Relaxed structures: I4/mmm Na2HgO2(001) on Ia-3 In2O3(100)

9 cells of Na2HgO2(001) on 1 of In2O3(100), with [100] along [001]; the film is strained by +1.0% and +1.0% in the plane and −0.1% along its normal. The learned potential PET-MAD placed the film on the substrate, for up to three pairs of terminations. DFT then relaxed up to 6 Å on each side of the interface, with the rest of the substrate held and the rest of the film rigid, and the same atoms of each slab alone.

The interface (27 Hg, 64 In, 54 Na and 150 O atoms), relaxed in r2SCAN+rVV10:
295
Lattice="10.1503 0 0 0 10.1503 0 0 0 53.76" pbc="T T F"
O 9.063 6.175 6.782
In 9.81 7.582 7.99
In 8.007 5.124 8.199
In 4.911 7.549 8.308
O 1.586 8.314 8.434
In 2.464 0.05 8.523
O 6.762 7.004 8.542
O 3.758 1.6 8.887
O 9.254 3.575 8.997
O 6.848 0.972 9.081
O 3.711 6.112 9.088
O 8.887 9.05 9.078
O 6.502 4.15 9.271
O 4.014 9.008 9.389
O 1.096 1.173 9.532
O 9.12 6.37 9.661
In 7.719 2.528 10.108
In 5.231 0.528 10.223
In 2.558 7.486 10.336
In 5.186 5.231 10.421
In 7.685 7.775 10.385
In 2.567 2.405 10.453
In 10.044 4.728 10.533
In 10.078 9.917 10.507
O 3.969 3.799 11.325
O 1.167 6.225 11.344
O 6.163 8.992 11.303
O 9.011 1.278 11.396
O 6.661 6.248 11.641
O 1.588 8.976 11.588
O 3.58 1.018 11.703
O 1.238 3.496 11.696
O 6.303 1.668 11.764
O 8.538 3.937 11.767
O 3.912 6.586 11.789
O 8.939 8.676 11.921
In 7.537 0.091 12.566
In 2.576 5.068 12.575
In 4.767 2.494 12.923
In 9.784 2.545 12.922
In 0.34 7.61 12.904
In 5.429 7.638 12.872
In 7.593 5.089 13.239
In 2.547 10.12 13.229
O 1.201 1.568 14.002
O 6.276 3.507 14.002
O 8.949 6.643 14.002
O 3.874 8.582 14.002
O 8.582 1.111 14.092
O 3.507 3.964 14.092
O 1.568 6.186 14.092
O 6.643 9.04 14.092
O 3.964 1.201 14.459
O 9.04 3.874 14.459
O 6.186 6.276 14.459
O 1.111 8.949 14.459
In 0 0.34 15.429
In 2.538 2.538 15.429
In 7.613 2.538 15.429
In 5.075 4.735 15.429
In 0 5.415 15.429
In 2.538 7.613 15.429
In 7.613 7.613 15.429
In 5.075 9.81 15.429
O 6.186 1.201 16.399
O 1.111 3.874 16.399
O 3.964 6.276 16.399
O 9.04 8.949 16.399
O 1.568 1.111 16.766
O 6.643 3.964 16.766
O 8.582 6.186 16.766
O 3.507 9.04 16.766
O 8.949 1.568 16.856
O 3.874 3.507 16.856
O 1.201 6.643 16.856
O 6.276 8.582 16.856
In 7.613 0 17.626
In 2.538 5.075 17.626
In 0.34 2.538 17.967
In 5.415 2.538 17.967
In 4.735 7.613 17.967
In 9.81 7.613 17.967
In 2.538 0 18.307
In 7.613 5.075 18.307
O 3.874 1.568 19.077
O 8.949 3.507 19.077
O 6.276 6.643 19.077
O 1.201 8.582 19.077
O 6.643 1.111 19.167
O 1.568 3.964 19.167
O 3.507 6.186 19.167
O 8.582 9.04 19.167
O 1.111 1.201 19.535
O 6.186 3.874 19.535
O 9.04 6.276 19.535
O 3.964 8.949 19.535
In 5.075 0.34 20.504
In 2.538 2.538 20.504
In 7.613 2.538 20.504
In 0 4.735 20.504
In 5.075 5.415 20.504
In 2.538 7.613 20.504
In 7.613 7.613 20.504
In 0 9.81 20.504
O 9.04 1.201 21.474
O 3.964 3.874 21.474
O 1.111 6.276 21.474
O 6.186 8.949 21.474
O 3.507 1.111 21.841
O 8.582 3.964 21.841
O 6.643 6.186 21.841
O 1.568 9.04 21.841
O 6.276 1.568 21.931
O 1.201 3.507 21.931
O 3.874 6.643 21.931
O 8.949 8.582 21.931
In 7.595 0.02 22.669
In 2.57 5.049 22.704
In 4.723 2.512 23.047
In 9.796 2.564 23.035
In 0.37 7.626 23.036
In 5.399 7.613 23.041
In 7.578 5.075 23.399
In 2.587 10.089 23.378
O 1.219 1.531 24.035
O 6.236 3.525 24.139
O 8.513 1.185 24.204
O 1.628 6.215 24.177
O 3.866 8.508 24.177
O 6.57 9.11 24.195
O 3.523 3.9 24.281
O 8.957 6.658 24.257
O 4.029 1.113 24.599
O 8.967 3.911 24.623
O 6.207 6.298 24.649
O 1.142 8.919 24.583
In 10.131 0.368 25.389
In 0.135 5.369 25.4
In 7.615 7.8 25.458
In 2.607 2.364 25.576
In 7.456 2.512 25.577
In 5.037 4.751 25.637
In 2.551 7.608 25.684
In 5.016 9.669 25.708
O 1.144 3.757 26.26
O 9.031 9.057 26.371
O 3.749 6.062 26.592
O 6.123 1.079 26.724
O 1.456 0.965 26.81
O 6.507 3.912 26.93
O 0.96 6.591 26.941
O 8.856 1.695 26.956
O 6.431 8.482 27.046
O 3.512 8.969 27.006
O 3.652 3.215 27.286
In 2.3 4.968 27.658
In 7.79 10.102 27.767
In 0.385 2.413 27.862
Na 0.469 8.827 27.91
In 5.42 2.513 28.244
Na 2.503 0.027 28.601
Na 3.776 7.264 28.646
Na 7.849 3.875 28.682
Na 7.021 6.99 28.695
Na 5.156 9.543 28.666
O 0.756 4.108 28.95
Na 0.061 6.591 29.044
O 7.181 1.422 29.23
O 8.622 8.759 29.218
O 4.175 1.214 29.511
Na 2.74 2.95 29.526
O 0.835 1.216 29.592
O 3.197 5.281 29.62
O 1.786 8.139 29.6
O 8.436 5.634 29.812
O 5.908 3.684 29.984
O 5.503 7.827 29.969
Na 9.851 4.078 30.808
Hg 7.473 1.699 31.202
Hg 8.108 8.755 31.162
Hg 2.027 5.463 31.251
Hg 4.962 4.695 31.432
Hg 0.85 1.518 31.534
Hg 4.355 1.495 31.481
Hg 1.308 8.499 31.468
Hg 7.795 5.607 31.663
Hg 4.746 8.302 31.685
O 0.839 5.25 32.872
O 7.695 8.649 33.141
O 7.758 1.911 33.171
O 4.237 5.341 33.216
O 4.377 1.865 33.42
O 0.922 8.701 33.418
O 0.938 1.893 33.461
O 4.254 8.711 33.548
O 7.614 5.294 33.596
Na 6.056 0.145 33.745
Na 9.364 0.154 33.722
Na 2.66 3.546 33.681
Na 9.377 3.572 33.745
Na 9.444 7.012 33.683
Na 2.64 0.174 33.813
Na 6.088 3.508 33.781
Na 6.016 6.933 33.828
Na 2.671 7.019 33.78
Na 0.957 1.874 35.708
Na 4.34 1.874 35.708
Na 7.724 1.874 35.708
Na 0.957 5.258 35.708
Na 4.34 5.258 35.708
Na 7.724 5.258 35.708
Na 0.957 8.641 35.708
Na 4.34 8.641 35.708
Na 7.724 8.641 35.708
O 2.649 0.182 36.077
O 6.032 0.182 36.077
O 9.416 0.182 36.077
O 2.649 3.566 36.077
O 6.032 3.566 36.077
O 9.416 3.566 36.077
O 2.649 6.949 36.077
O 6.032 6.949 36.077
O 9.416 6.949 36.077
Hg 2.649 0.182 38.072
Hg 6.032 0.182 38.072
Hg 9.416 0.182 38.072
Hg 2.649 3.566 38.072
Hg 6.032 3.566 38.072
Hg 9.416 3.566 38.072
Hg 2.649 6.949 38.072
Hg 6.032 6.949 38.072
Hg 9.416 6.949 38.072
O 2.649 0.182 40.067
O 6.032 0.182 40.067
O 9.416 0.182 40.067
O 2.649 3.566 40.067
O 6.032 3.566 40.067
O 9.416 3.566 40.067
O 2.649 6.949 40.067
O 6.032 6.949 40.067
O 9.416 6.949 40.067
Na 0.957 1.874 40.436
Na 4.34 1.874 40.436
Na 7.724 1.874 40.436
Na 0.957 5.258 40.436
Na 4.34 5.258 40.436
Na 7.724 5.258 40.436
Na 0.957 8.641 40.436
Na 4.34 8.641 40.436
Na 7.724 8.641 40.436
Na 2.649 0.182 42.361
Na 6.032 0.182 42.361
Na 9.416 0.182 42.361
Na 2.649 3.566 42.361
Na 6.032 3.566 42.361
Na 9.416 3.566 42.361
Na 2.649 6.949 42.361
Na 6.032 6.949 42.361
Na 9.416 6.949 42.361
O 0.956 1.874 42.716
O 4.339 1.874 42.716
O 7.723 1.874 42.716
O 0.956 5.258 42.716
O 4.339 5.258 42.716
O 7.723 5.258 42.716
O 0.956 8.641 42.716
O 4.339 8.641 42.716
O 7.723 8.641 42.716
Hg 0.962 1.875 44.698
Hg 4.345 1.875 44.698
Hg 7.728 1.875 44.698
Hg 0.962 5.258 44.698
Hg 4.345 5.258 44.698
Hg 7.728 5.258 44.698
Hg 0.962 8.642 44.698
Hg 4.345 8.642 44.698
Hg 7.728 8.642 44.698
O 0.97 1.875 46.689
O 4.353 1.875 46.689
O 7.737 1.875 46.689
O 0.97 5.258 46.689
O 4.353 5.258 46.689
O 7.737 5.258 46.689
O 0.97 8.642 46.689
O 4.353 8.642 46.689
O 7.737 8.642 46.689
Na 2.658 0.183 46.998
Na 6.041 0.183 46.998
Na 9.425 0.183 46.998
Na 2.658 3.566 46.998
Na 6.041 3.566 46.998
Na 9.425 3.566 46.998
Na 2.658 6.95 46.998
Na 6.041 6.95 46.998
Na 9.425 6.95 46.998

The strained slab of I4/mmm Na2HgO2(001) alone (27 Hg, 54 Na and 54 O atoms), relaxed in r2SCAN+rVV10:
135
Lattice="10.1503 0 0 0 10.1503 0 0 0 32" pbc="T T F"
Na 2.652 0.194 7.065
Na 6.036 0.194 7.065
Na 9.419 0.194 7.065
Na 2.652 3.578 7.065
Na 6.036 3.578 7.065
Na 9.419 3.578 7.065
Na 2.653 6.961 7.065
Na 6.036 6.961 7.065
Na 9.419 6.961 7.065
O 0.962 1.886 7.381
O 4.346 1.886 7.381
O 7.729 1.886 7.381
O 0.962 5.27 7.381
O 4.346 5.27 7.381
O 7.729 5.27 7.381
O 0.962 8.653 7.381
O 4.346 8.653 7.381
O 7.729 8.653 7.381
Hg 0.956 1.885 9.363
Hg 4.339 1.884 9.363
Hg 7.723 1.884 9.363
Hg 0.956 5.268 9.363
Hg 4.339 5.268 9.363
Hg 7.723 5.268 9.363
Hg 0.956 8.652 9.363
Hg 4.34 8.651 9.363
Hg 7.723 8.651 9.363
O 0.949 1.882 11.339
O 4.333 1.881 11.339
O 7.716 1.882 11.339
O 0.949 5.266 11.339
O 4.332 5.265 11.339
O 7.716 5.265 11.339
O 0.95 8.649 11.339
O 4.333 8.648 11.339
O 7.716 8.649 11.339
Na 2.642 0.19 11.71
Na 6.025 0.189 11.71
Na 9.409 0.19 11.71
Na 2.64 3.573 11.71
Na 6.024 3.572 11.71
Na 9.407 3.574 11.71
Na 2.641 6.957 11.71
Na 6.025 6.956 11.71
Na 9.408 6.957 11.71
Na 0.948 1.882 13.637
Na 4.331 1.882 13.637
Na 7.715 1.882 13.637
Na 0.948 5.266 13.637
Na 4.331 5.266 13.637
Na 7.715 5.266 13.637
Na 0.948 8.649 13.637
Na 4.331 8.649 13.637
Na 7.715 8.649 13.637
O 2.64 0.191 14.006
O 6.023 0.191 14.006
O 9.406 0.191 14.006
O 2.64 3.574 14.006
O 6.023 3.574 14.006
O 9.406 3.574 14.006
O 2.64 6.957 14.006
O 6.023 6.957 14.006
O 9.406 6.957 14.006
Hg 2.64 0.191 16.001
Hg 6.023 0.191 16.001
Hg 9.406 0.191 16.001
Hg 2.64 3.574 16.001
Hg 6.023 3.574 16.001
Hg 9.406 3.574 16.001
Hg 2.64 6.957 16.001
Hg 6.023 6.957 16.001
Hg 9.406 6.957 16.001
O 2.64 0.191 17.996
O 6.023 0.191 17.996
O 9.406 0.191 17.996
O 2.64 3.574 17.996
O 6.023 3.574 17.996
O 9.406 3.574 17.996
O 2.64 6.957 17.996
O 6.023 6.957 17.996
O 9.406 6.957 17.996
Na 0.948 1.882 18.365
Na 4.331 1.882 18.365
Na 7.715 1.882 18.365
Na 0.948 5.266 18.365
Na 4.331 5.266 18.365
Na 7.715 5.266 18.365
Na 0.948 8.649 18.365
Na 4.331 8.649 18.365
Na 7.715 8.649 18.365
Na 2.64 0.191 20.29
Na 6.023 0.191 20.29
Na 9.406 0.191 20.29
Na 2.64 3.574 20.29
Na 6.023 3.574 20.29
Na 9.406 3.574 20.29
Na 2.64 6.957 20.29
Na 6.023 6.957 20.29
Na 9.406 6.957 20.29
O 0.946 1.883 20.645
O 4.33 1.883 20.645
O 7.713 1.883 20.645
O 0.946 5.266 20.645
O 4.33 5.266 20.645
O 7.713 5.266 20.645
O 0.946 8.649 20.645
O 4.33 8.649 20.645
O 7.713 8.649 20.645
Hg 0.952 1.883 22.627
Hg 4.336 1.883 22.627
Hg 7.719 1.883 22.627
Hg 0.952 5.266 22.627
Hg 4.336 5.266 22.627
Hg 7.719 5.266 22.627
Hg 0.952 8.65 22.627
Hg 4.336 8.65 22.627
Hg 7.719 8.65 22.627
O 0.961 1.883 24.618
O 4.344 1.883 24.618
O 7.728 1.883 24.618
O 0.961 5.266 24.618
O 4.344 5.266 24.618
O 7.728 5.266 24.618
O 0.961 8.65 24.618
O 4.344 8.65 24.618
O 7.728 8.65 24.618
Na 2.649 0.191 24.927
Na 6.032 0.191 24.927
Na 9.416 0.191 24.927
Na 2.649 3.574 24.927
Na 6.032 3.574 24.927
Na 9.416 3.574 24.927
Na 2.649 6.958 24.927
Na 6.032 6.958 24.927
Na 9.416 6.958 24.927

The interface (27 Hg, 64 In, 54 Na and 150 O atoms), relaxed in r2SCAN+rVV10:
295
Lattice="10.1503 0 0 0 10.1503 0 0 0 56" pbc="T T F"
O 6.409 3.886 6.905
O 8.836 6.259 6.905
In 5.575 2.577 8.114
In 7.619 5.078 8.137
In 9.663 7.572 8.114
In 2.544 0 8.666
O 3.721 1.761 8.808
O 1.368 8.387 8.805
O 8.963 3.626 9.148
O 6.267 6.527 9.145
O 6.556 1.081 9.172
O 8.681 9.07 9.169
O 1.162 1.143 9.652
O 3.92 9.009 9.658
O 6.185 3.774 9.756
O 9.039 6.376 9.752
In 7.704 2.471 10.417
In 7.526 7.684 10.415
In 5.189 0.315 10.519
In 10.041 9.839 10.519
In 2.545 2.448 10.569
In 9.93 4.764 10.601
In 5.3 5.39 10.597
In 2.536 7.704 10.57
O 3.901 3.886 11.433
O 1.177 6.267 11.435
O 9.044 1.218 11.519
O 6.186 8.935 11.519
O 3.561 1.08 11.825
O 1.169 3.529 11.772
O 3.909 6.622 11.773
O 1.516 9.072 11.825
O 6.309 1.545 11.976
O 8.54 3.906 11.952
O 6.691 6.246 11.95
O 8.921 8.608 11.976
In 7.613 0.001 12.735
In 2.538 5.075 12.681
In 4.769 2.532 13.038
In 0.306 7.62 13.039
In 9.796 2.534 13.055
In 5.43 7.617 13.055
In 2.538 0 13.398
In 7.613 5.076 13.428
O 8.582 1.111 14.247
O 1.201 1.568 14.157
O 6.276 3.507 14.157
O 3.507 3.964 14.247
O 1.568 6.186 14.247
O 8.949 6.643 14.157
O 3.874 8.582 14.157
O 6.643 9.04 14.247
O 3.964 1.201 14.614
O 9.04 3.874 14.614
O 6.186 6.276 14.614
O 1.111 8.949 14.614
In 0 0.34 15.584
In 2.538 2.538 15.584
In 7.613 2.538 15.584
In 5.075 4.735 15.584
In 0 5.415 15.584
In 2.538 7.613 15.584
In 7.613 7.613 15.584
In 5.075 9.81 15.584
O 6.186 1.201 16.553
O 1.111 3.874 16.553
O 3.964 6.276 16.553
O 9.04 8.949 16.553
O 1.568 1.111 16.92
O 6.643 3.964 16.92
O 8.582 6.186 16.92
O 3.507 9.04 16.92
O 8.949 1.568 17.01
O 3.874 3.507 17.01
O 1.201 6.643 17.01
O 6.276 8.582 17.01
In 7.613 0 17.781
In 2.538 5.075 17.781
In 0.34 2.538 18.121
In 5.415 2.538 18.121
In 4.735 7.613 18.121
In 9.81 7.613 18.121
In 2.538 0 18.461
In 7.613 5.075 18.461
O 3.874 1.568 19.232
O 8.949 3.507 19.232
O 6.276 6.643 19.232
O 1.201 8.582 19.232
O 6.643 1.111 19.322
O 1.568 3.964 19.322
O 3.507 6.186 19.322
O 8.582 9.04 19.322
O 1.111 1.201 19.689
O 6.186 3.874 19.689
O 9.04 6.276 19.689
O 3.964 8.949 19.689
In 5.075 0.34 20.659
In 2.538 2.538 20.659
In 7.613 2.538 20.659
In 0 4.735 20.659
In 5.075 5.415 20.659
In 2.538 7.613 20.659
In 7.613 7.613 20.659
In 0 9.81 20.659
O 9.04 1.201 21.628
O 3.964 3.874 21.628
O 1.111 6.276 21.628
O 6.186 8.949 21.628
O 3.507 1.111 21.995
O 8.582 3.964 21.995
O 6.643 6.186 21.995
O 1.568 9.04 21.995
O 6.276 1.568 22.085
O 1.201 3.507 22.085
O 3.874 6.643 22.085
O 8.949 8.582 22.085
In 2.537 5.077 22.818
In 7.613 10.148 22.849
In 4.728 2.528 23.183
In 9.843 2.532 23.21
In 0.351 7.627 23.185
In 5.382 7.616 23.212
In 2.537 0.004 23.517
In 7.611 5.069 23.569
O 1.238 1.558 24.28
O 3.472 3.905 24.288
O 1.608 6.251 24.291
O 3.842 8.606 24.276
O 8.638 1.09 24.387
O 8.968 6.641 24.443
O 6.592 9.051 24.398
O 6.26 3.496 24.461
O 3.998 1.201 24.722
O 1.089 8.961 24.722
O 8.974 3.886 24.822
O 6.251 6.255 24.819
In 4.886 4.748 25.622
In 0.188 5.402 25.612
In 7.609 2.39 25.693
In 7.627 7.736 25.69
In 4.998 9.829 25.741
In 0.087 0.336 25.751
In 2.656 2.455 25.809
In 2.429 7.714 25.815
O 3.9 6.336 26.45
O 1.169 3.825 26.465
O 6.319 1.03 26.635
O 8.951 9.075 26.606
O 1.512 1.101 27.072
O 3.939 3.598 27.082
O 1.118 6.573 27.074
O 3.623 9.034 27.082
O 8.835 1.795 27.392
O 6.486 8.265 27.458
In 7.645 10.115 27.833
In 2.517 5.098 27.913
In 0.488 2.606 28.074
In 4.642 7.513 28.07
O 3.715 6.203 29.24
O 1.411 3.902 29.263
Na 3.436 3.928 30.929
Na 3.571 0.431 31.091
Na 0.252 7.16 31.065
Na 0.227 0.392 31.216
Na 6.955 3.791 31.166
Na 0.282 3.869 31.202
Na 3.554 7.115 31.244
Na 6.976 7.159 31.174
Na 6.951 0.434 31.255
O 5.278 2.095 31.543
O 8.677 2.105 31.5
O 8.66 5.505 31.547
O 5.284 8.865 31.468
O 8.661 8.874 31.49
O 1.897 2.047 31.622
O 1.89 8.884 31.579
O 1.861 5.55 31.731
O 5.35 5.464 31.662
Hg 5.263 2.114 33.515
Hg 8.683 2.112 33.486
Hg 8.67 5.5 33.52
Hg 1.896 8.875 33.548
Hg 5.275 8.863 33.457
Hg 8.661 8.877 33.479
Hg 1.912 2.08 33.581
Hg 5.314 5.465 33.615
Hg 1.889 5.511 33.674
O 5.282 8.871 35.444
O 5.279 2.113 35.499
O 8.673 2.108 35.471
O 8.672 5.491 35.503
O 1.902 8.869 35.529
O 8.669 8.872 35.464
O 1.906 2.11 35.558
O 1.906 5.484 35.636
O 5.281 5.487 35.588
Na 0.207 0.413 35.876
Na 3.599 0.411 35.878
Na 6.975 0.416 35.85
Na 0.206 3.793 35.896
Na 3.596 3.792 35.911
Na 6.982 3.792 35.882
Na 0.202 7.188 35.895
Na 3.6 7.187 35.901
Na 6.979 7.186 35.872
Na 1.902 2.106 37.827
Na 5.286 2.106 37.827
Na 8.669 2.106 37.827
Na 1.902 5.489 37.827
Na 5.286 5.489 37.827
Na 8.669 5.489 37.827
Na 1.902 8.873 37.827
Na 5.286 8.873 37.827
Na 8.669 8.873 37.827
O 0.211 0.414 38.195
O 3.594 0.414 38.195
O 6.978 0.414 38.195
O 0.211 3.797 38.195
O 3.594 3.797 38.195
O 6.978 3.797 38.195
O 0.211 7.181 38.195
O 3.594 7.181 38.195
O 6.978 7.181 38.195
Hg 0.211 0.414 40.19
Hg 3.594 0.414 40.19
Hg 6.977 0.414 40.19
Hg 0.211 3.797 40.19
Hg 3.594 3.797 40.19
Hg 6.977 3.797 40.19
Hg 0.211 7.181 40.19
Hg 3.594 7.181 40.19
Hg 6.977 7.181 40.19
O 0.211 0.414 42.186
O 3.594 0.414 42.186
O 6.978 0.414 42.186
O 0.211 3.797 42.186
O 3.594 3.797 42.186
O 6.978 3.797 42.186
O 0.211 7.181 42.186
O 3.594 7.181 42.186
O 6.978 7.181 42.186
Na 1.902 2.106 42.554
Na 5.286 2.106 42.554
Na 8.669 2.106 42.554
Na 1.902 5.489 42.554
Na 5.286 5.489 42.554
Na 8.669 5.489 42.554
Na 1.902 8.873 42.554
Na 5.286 8.873 42.554
Na 8.669 8.873 42.554
Na 0.211 0.414 44.48
Na 3.594 0.414 44.48
Na 6.978 0.414 44.48
Na 0.211 3.797 44.48
Na 3.594 3.797 44.48
Na 6.978 3.797 44.48
Na 0.211 7.181 44.48
Na 3.594 7.181 44.48
Na 6.978 7.181 44.48
O 1.901 2.106 44.835
O 5.284 2.106 44.835
O 8.668 2.106 44.835
O 1.901 5.489 44.835
O 5.284 5.489 44.835
O 8.668 5.489 44.835
O 1.901 8.873 44.835
O 5.284 8.873 44.835
O 8.668 8.873 44.835
Hg 1.907 2.106 46.816
Hg 5.29 2.106 46.816
Hg 8.674 2.106 46.816
Hg 1.907 5.49 46.816
Hg 5.29 5.49 46.816
Hg 8.674 5.49 46.816
Hg 1.907 8.873 46.816
Hg 5.29 8.873 46.816
Hg 8.674 8.873 46.816
O 1.915 2.106 48.807
O 5.299 2.106 48.807
O 8.682 2.106 48.807
O 1.915 5.49 48.807
O 5.299 5.49 48.807
O 8.682 5.49 48.807
O 1.915 8.873 48.807
O 5.299 8.873 48.807
O 8.682 8.873 48.807
Na 0.22 0.414 49.116
Na 3.603 0.414 49.116
Na 6.987 0.414 49.116
Na 0.22 3.798 49.116
Na 3.603 3.798 49.116
Na 6.987 3.798 49.116
Na 0.22 7.181 49.116
Na 3.603 7.181 49.116
Na 6.987 7.181 49.116
